Relaxed structures: GaAs0.3125Sb0.6875/In0.25Al0.75As on In0.375Ga0.625As(001)

Each layer is strained to the substrate's lattice, and an alloy is one quasirandom cell.

Bulk GaAs0.3125Sb0.6875, strained in its (001) plane (5 As, 16 Ga and 11 Sb atoms), relaxed in r2SCAN+rVV10:
32
Lattice="8.2222 0 0 0 8.2222 0 0 0 12.1997" pbc="T T T"
Ga 4.112 4.109 0.808
Ga 8.221 4.123 0.78
Ga 3.995 0.002 0.877
Ga 0.111 8.208 0.855
Sb 2.039 4.121 2.356
Sb 6.184 4.129 2.365
As 2.037 8.2 2.375
Sb 6.18 8.209 2.364
Ga 1.972 1.964 3.812
Ga 6.272 2.068 3.92
Ga 2.049 6.242 3.891
Ga 6.167 6.158 3.992
As 0.045 2.057 5.336
Sb 4.087 2.056 5.338
As 0.03 6.168 5.336
As 4.077 6.16 5.336
Ga 0.008 -0.001 6.7
Ga 0.095 4.118 6.764
Ga 4.009 4.202 6.841
Ga 4.11 8.123 6.779
As 2.036 4.133 8.297
Sb 6.178 4.13 8.322
Sb 2.04 8.211 8.313
Sb 6.187 8.207 8.31
Ga 2.055 2.158 9.775
Ga 2.039 6.072 9.798
Ga 6.162 2.041 9.892
Ga 6.177 6.185 9.918
Sb 0.036 2.049 11.433
Sb 4.071 2.051 11.437
Sb 0.038 6.174 11.437
Sb 4.07 6.172 11.44

A superlattice of the two layers (17 Al, 33 As, 24 Ga, 7 In and 15 Sb atoms), relaxed in r2SCAN:
96
Lattice="8.2222 0 0 0 8.2222 0 0 0 35.4678" pbc="T T T"
Ga 8.185 4.135 0.744
Ga 4.145 4.104 0.839
Ga 4.064 0.003 0.914
Ga 0.036 8.198 0.86
Sb 2.021 4.118 2.32
As 2.027 8.196 2.328
Sb 6.201 4.131 2.412
Sb 6.186 8.207 2.457
Ga 1.966 1.96 3.788
Ga 2.043 6.239 3.869
Ga 6.282 2.081 3.972
Ga 6.172 6.146 4.046
Sb 4.071 2.058 5.345
As 0.066 2.058 5.359
As 0.047 6.165 5.36
As 4.06 6.155 5.351
Ga 0.019 8.221 6.723
Ga 0.104 4.117 6.791
Ga 4.101 8.123 6.791
Ga 4.002 4.198 6.859
As 2.038 4.131 8.327
Sb 6.178 4.127 8.345
Sb 2.042 8.212 8.342
Sb 6.187 8.207 8.322
Ga 2.053 2.16 9.803
Ga 2.041 6.071 9.824
Ga 6.167 2.035 9.92
Ga 6.184 6.189 9.944
Sb 4.067 2.043 11.459
Sb 0.042 2.052 11.473
Sb 0.046 6.171 11.471
Sb 4.069 6.18 11.461
Ga 0.003 4.126 13.031
Ga 4.109 4.11 13.013
Ga 3.981 0.001 13.112
Ga 0.129 8.205 13.094
Sb 2.063 4.125 14.598
Sb 6.16 4.131 14.581
Sb 6.18 8.207 14.565
As 2.04 8.202 14.651
Ga 1.996 1.985 16.086
Ga 6.252 2.059 16.116
Ga 2.072 6.227 16.17
Ga 6.147 6.169 16.195
As 0.008 2.135 17.532
As 8.213 6.094 17.534
Sb 4.126 2.035 17.616
As 4.121 6.19 17.63
In 8.175 0.001 19.043
Al 8.203 4.119 19.001
Al 4.131 4.209 19.095
Al 4.155 8.127 19.142
As 2.031 4.133 20.364
As 6.189 4.121 20.51
As 2.128 8.204 20.468
As 6.094 8.214 20.645
In 2.068 2.083 21.984
Al 6.154 2.081 21.983
In 2.04 6.143 22.024
Al 6.175 6.142 21.976
As 4.21 2.069 23.494
As 8.124 2.06 23.476
As 4.229 6.152 23.465
As 8.098 6.161 23.489
Al 4.155 4.125 24.845
Al 4.158 8.206 24.843
Al 8.172 4.117 24.858
Al 8.174 8.215 24.855
As 2.065 4.205 26.145
As 2.058 8.128 26.168
As 6.163 0.003 26.3
As 6.149 4.108 26.278
In 2.078 2.07 27.668
Al 6.149 2.071 27.665
Al 2.073 6.15 27.651
Al 6.152 6.152 27.659
As 8.21 6.065 29.002
As 8.11 2.155 29.098
As 4.128 6.162 29.084
As 4.23 2.058 29.178
Al 4.164 4.128 30.524
Al 8.161 4.133 30.529
Al 4.164 8.204 30.508
In 8.162 8.196 30.523
As 2.054 4.11 31.784
As 2.159 0.003 31.868
As 6.157 4.129 32.036
As 6.053 8.207 32.086
In 2.072 2.078 33.418
In 2.091 6.146 33.409
Al 6.143 2.05 33.451
Al 6.134 6.173 33.469
As 8.136 2.03 34.905
As 8.147 6.195 34.87
As 4.191 2.047 34.955
As 4.189 6.171 34.971
